Relaxed structures: P63/mmc Cr2AlC(0001) on P-3m1 AgScSe2(10-10)

7 cells of Cr2AlC(0001) on 2 of AgScSe2(10-10), with [5-4-10] along [1-21-3]; the film is strained by +4.0% and +1.8% in the plane and −2.4% along its normal. The learned potential PET-MAD placed the film on the substrate, for up to three pairs of terminations. DFT then relaxed up to 6 Å on each side of the interface, with the rest of the substrate held and the rest of the film rigid, and the same atoms of each slab alone.

The interface (14 Ag, 14 Al, 14 C, 28 Cr, 14 Sc and 28 Se atoms), relaxed in r2SCAN+rVV10:
112
Lattice="3.8851 6.591 0 -3.8851 6.591 0 0 0 48" pbc="T T F"
Se -1.942 8.192 6.763
Se 1.943 8.192 6.763
Sc -0.001 2.927 7.946
Sc -0.001 9.518 7.946
Ag -0.004 6.527 8.004
Ag -0.004 13.118 8.004
Se -1.944 4.685 8.858
Se 1.941 4.685 8.858
Se 0 1.694 10.242
Se 0 8.285 10.242
Ag -1.945 6.482 11.182
Ag 1.94 6.482 11.182
Sc -1.943 9.883 11.243
Sc 1.942 9.883 11.243
Se 0 4.833 12.355
Se 0 11.424 12.355
Se -1.942 8.349 13.476
Se 1.942 8.349 13.476
Ag 0 0 14.598
Sc 0 3.295 14.598
Ag 0 6.591 14.598
Sc 0 9.886 14.598
Se -1.942 4.833 15.72
Se 1.942 4.833 15.72
Se 0 1.758 16.841
Se 0 8.349 16.841
Sc -1.942 3.295 17.963
Sc 1.943 3.295 17.963
Ag -1.942 6.591 17.963
Ag 1.942 6.591 17.963
Se 0 4.833 19.084
Se 0 11.424 19.084
Se -1.942 8.349 20.206
Se 1.942 8.349 20.206
Ag 0 0 21.327
Sc 0 3.295 21.327
Ag 0 6.591 21.327
Sc 0 9.886 21.327
Se -1.942 4.833 22.449
Se 1.942 4.833 22.449
Se 0 1.758 23.57
Se 0 8.349 23.57
Sc -1.94 3.326 24.657
Sc 1.935 3.307 24.669
Ag -1.919 6.604 24.737
Ag 1.915 6.58 24.723
Se 0.004 4.827 25.815
Se -0.006 11.467 25.791
Se 1.973 8.387 26.85
Se -1.898 8.313 26.979
Sc -0.056 9.969 27.943
Sc 0.013 3.266 27.994
Ag 0.08 0.51 28.717
Ag 0.356 7.303 28.664
Se -1.924 4.784 29.013
Se 1.852 5.034 28.96
Cr -0.093 4.881 30.816
Cr 1.51 9.681 30.841
Cr 0.424 2.046 30.927
Cr 2.103 6.679 30.854
Cr -1.262 10.538 30.948
Cr -2.879 5.804 30.964
Cr -0.725 7.749 30.955
C 2.622 8.347 31.774
C 0.96 3.628 31.909
C -1.771 4.563 31.945
C 3.205 5.501 31.935
C 0.426 6.465 31.863
C -2.36 7.391 31.93
C -0.121 9.284 31.896
Cr -0.166 0.505 32.926
Cr -0.689 3.305 32.92
Cr -1.215 6.142 32.936
Cr 1.02 8.021 32.887
Cr 1.516 5.216 32.954
Cr -1.816 8.977 32.972
Cr 0.423 10.828 32.959
Al 0.418 2.071 35.003
Al -0.128 4.887 35
Al -2.892 5.853 34.999
Al 2.09 6.788 34.998
Al -0.653 7.72 34.998
Al 1.547 9.59 34.998
Al -1.234 10.556 35.007
Cr -0.131 0.497 37.051
Cr -0.686 3.322 37.051
Cr 1.534 5.205 37.051
Cr -1.241 6.147 37.051
Cr 0.979 8.03 37.051
Cr -1.796 8.972 37.051
Cr 0.424 10.855 37.051
C 0.974 3.634 38.103
C -1.801 4.575 38.103
C 3.194 5.517 38.103
C 0.419 6.458 38.103
C -2.356 7.4 38.103
C 2.639 8.341 38.103
C -0.136 9.283 38.103
Cr 0.417 2.062 39.125
Cr -0.138 4.887 39.125
Cr -2.913 5.829 39.125
Cr 2.082 6.77 39.125
Cr -0.693 7.712 39.125
Cr 1.527 9.595 39.125
Cr -1.248 10.536 39.125
Al -0.134 0.492 41.251
Al -0.689 3.316 41.251
Al 1.531 5.199 41.251
Al -1.244 6.141 41.251
Al 0.976 8.024 41.251
Al -1.799 8.966 41.251
Al 0.421 10.849 41.251

The strained slab of P63/mmc Cr2AlC(0001) alone (14 Al, 14 C and 28 Cr atoms), relaxed in r2SCAN+rVV10:
56
Lattice="3.8851 6.591 0 -3.8851 6.591 0 0 0 24" pbc="T T F"
Cr 0.433 2.095 6.839
Cr -0.122 4.92 6.839
Cr -2.897 5.861 6.839
Cr 2.098 6.803 6.839
Cr -0.677 7.744 6.839
Cr 1.543 9.627 6.839
Cr -1.232 10.569 6.839
C 0.99 3.665 7.803
C -1.785 4.607 7.803
C 3.21 5.549 7.803
C 0.435 6.49 7.803
C -2.34 7.432 7.803
C 2.655 8.373 7.803
C -0.12 9.315 7.803
Cr -0.122 0.525 8.864
Cr -0.677 3.35 8.864
Cr 1.543 5.233 8.864
Cr -1.232 6.175 8.864
Cr 0.988 8.058 8.864
Cr -1.788 9 8.864
Cr 0.433 10.883 8.864
Al 0.446 2.104 10.92
Al -0.109 4.929 10.92
Al -2.884 5.87 10.92
Al 2.111 6.812 10.92
Al -0.664 7.753 10.92
Al 1.556 9.636 10.92
Al -1.219 10.578 10.92
Cr -0.118 0.527 12.973
Cr -0.673 3.351 12.973
Cr 1.547 5.235 12.973
Cr -1.228 6.176 12.973
Cr 0.992 8.059 12.973
Cr -1.783 9.001 12.973
Cr 0.437 10.884 12.973
C 0.988 3.663 14.025
C -1.787 4.604 14.025
C 3.208 5.546 14.025
C 0.433 6.488 14.025
C -2.342 7.429 14.025
C 2.653 8.371 14.025
C -0.122 9.312 14.025
Cr 0.431 2.092 15.047
Cr -0.124 4.916 15.047
Cr -2.899 5.858 15.047
Cr 2.096 6.799 15.047
Cr -0.679 7.741 15.047
Cr 1.541 9.624 15.047
Cr -1.234 10.566 15.047
Al -0.12 0.521 17.173
Al -0.675 3.345 17.173
Al 1.545 5.229 17.173
Al -1.23 6.17 17.173
Al 0.99 8.053 17.173
Al -1.785 8.995 17.173
Al 0.435 10.878 17.173

The interface (14 Ag, 14 Al, 14 C, 28 Cr, 14 Sc and 28 Se atoms), relaxed in r2SCAN+rVV10:
112
Lattice="3.8851 6.591 0 -3.8851 6.591 0 0 0 48" pbc="T T F"
Se -1.942 8.192 6.67
Se 1.943 8.192 6.67
Sc -0.001 2.927 7.853
Ag -0.004 6.527 7.91
Sc -0.001 9.518 7.853
Ag -0.004 13.118 7.91
Se -1.944 4.685 8.765
Se 1.941 4.685 8.765
Se 0 1.694 10.149
Se 0 8.285 10.149
Ag -1.945 6.482 11.089
Ag 1.94 6.482 11.089
Sc -1.943 9.883 11.15
Sc 1.942 9.883 11.15
Se 0 4.833 12.262
Se 0 11.424 12.262
Se -1.942 8.349 13.383
Se 1.942 8.349 13.383
Ag 0 0 14.505
Sc 0 3.295 14.505
Ag 0 6.591 14.505
Sc 0 9.886 14.505
Se -1.942 4.833 15.626
Se 1.942 4.833 15.626
Se 0 1.758 16.748
Se 0 8.349 16.748
Sc -1.942 3.295 17.869
Sc 1.943 3.295 17.869
Ag -1.942 6.591 17.869
Ag 1.942 6.591 17.869
Se 0 4.833 18.991
Se 0 11.424 18.991
Se -1.942 8.349 20.112
Se 1.942 8.349 20.112
Ag 0 0 21.234
Sc 0 3.295 21.234
Ag 0 6.591 21.234
Sc 0 9.886 21.234
Se -1.942 4.833 22.355
Se 1.942 4.833 22.355
Se 0 1.758 23.477
Se 0 8.349 23.477
Sc 1.942 3.322 24.542
Sc -1.939 3.304 24.572
Ag -1.931 6.631 24.655
Ag 1.93 6.662 24.708
Se 0.008 4.861 25.647
Se -0.012 11.484 25.645
Se -1.938 8.378 26.87
Se 1.918 8.369 26.904
Sc -0.034 3.366 27.768
Sc 0.018 10.032 27.776
Se -1.889 4.967 28.81
Ag 0.188 0.664 28.951
Se 1.875 4.878 29.051
Ag -0.548 7.471 29.073
Al -0.982 1.74 31.049
Al 1.141 3.608 31.135
Al 0.026 9.158 31.076
Al -0.538 12.119 31.14
Al -1.608 4.472 31.153
Al 0.601 6.478 31.196
Al -2.227 7.392 31.199
Cr 0.588 2.025 33.146
Cr 0.034 4.852 33.089
Cr -2.738 5.787 33.097
Cr 2.258 6.746 33.095
Cr 1.689 9.536 33.091
Cr -1.076 10.487 33.083
Cr -0.527 7.68 33.173
C -0.53 3.28 34.142
C 1.706 5.161 34.129
C 0.587 10.805 34.126
C 0.033 0.451 34.155
C -1.08 6.098 34.155
C 1.143 7.981 34.166
C -1.636 8.935 34.171
Cr 1.141 3.605 35.178
Cr -1.636 4.527 35.172
Cr 0.595 6.402 35.185
Cr -2.197 7.348 35.199
Cr 2.801 8.301 35.184
Cr 0.035 9.252 35.189
Cr -0.522 12.06 35.168
Al 0.578 2.016 37.24
Al 0.023 4.841 37.24
Al -2.752 5.782 37.24
Al 2.243 6.724 37.24
Al -0.532 7.665 37.24
Al 1.688 9.549 37.24
Al -1.087 10.49 37.24
Cr 1.14 3.587 39.31
Cr -1.635 4.528 39.31
Cr 0.585 6.411 39.31
Cr -2.19 7.353 39.31
Cr 2.805 8.294 39.31
Cr 0.03 9.236 39.31
Cr -0.525 12.061 39.31
C 0.03 0.451 40.377
C -0.525 3.275 40.377
C 1.695 5.158 40.377
C -1.08 6.1 40.377
C 1.14 7.983 40.377
C -1.635 8.925 40.377
C 0.585 10.808 40.377
Cr 0.591 2.025 41.324
Cr 0.036 4.849 41.324
Cr -2.739 5.791 41.324
Cr 2.256 6.733 41.324
Cr -0.519 7.674 41.324
Cr 1.701 9.557 41.324
Cr -1.074 10.499 41.324

The strained slab of P63/mmc Cr2AlC(0001) alone (14 Al, 14 C and 28 Cr atoms), relaxed in r2SCAN+rVV10:
56
Lattice="3.8851 6.591 0 -3.8851 6.591 0 0 0 24" pbc="T T F"
Al 1.157 3.582 6.917
Al -1.623 4.511 6.922
Al 0.598 6.402 6.922
Al -2.18 7.35 6.918
Al 2.819 8.284 6.918
Al 0.039 9.22 6.919
Al -0.509 12.06 6.918
Cr 0.592 2.007 8.96
Cr 0.037 4.831 8.96
Cr -2.736 5.773 8.958
Cr 2.257 6.715 8.962
Cr -0.518 7.655 8.962
Cr 1.702 9.537 8.961
Cr -1.072 10.481 8.958
C 0.037 0.436 9.999
C -0.518 3.261 9.999
C 1.702 5.144 9.998
C -1.073 6.085 9.999
C 1.146 7.968 10.001
C -1.628 8.911 9.999
C 0.592 10.794 9.997
Cr 1.147 3.575 11.034
Cr -1.629 4.516 11.034
Cr 0.591 6.399 11.035
Cr -2.184 7.341 11.035
Cr 2.811 8.283 11.035
Cr 0.036 9.225 11.034
Cr -0.518 12.049 11.033
Al 0.583 2 13.089
Al 0.028 4.824 13.089
Al -2.747 5.766 13.089
Al 2.248 6.707 13.089
Al -0.527 7.649 13.089
Al 1.693 9.532 13.089
Al -1.082 10.474 13.089
Cr 1.145 3.57 15.159
Cr -1.63 4.512 15.159
Cr 0.59 6.395 15.159
Cr -2.185 7.336 15.159
Cr 2.81 8.278 15.159
Cr 0.035 9.22 15.159
Cr -0.52 12.044 15.159
C 0.035 0.434 16.226
C -0.52 3.259 16.226
C 1.7 5.142 16.226
C -1.075 6.083 16.226
C 1.145 7.967 16.226
C -1.63 8.908 16.226
C 0.59 10.791 16.226
Cr 0.596 2.008 17.173
Cr 0.041 4.833 17.173
Cr -2.734 5.774 17.173
Cr 2.261 6.716 17.173
Cr -0.514 7.658 17.173
Cr 1.706 9.541 17.173
Cr -1.069 10.482 17.173
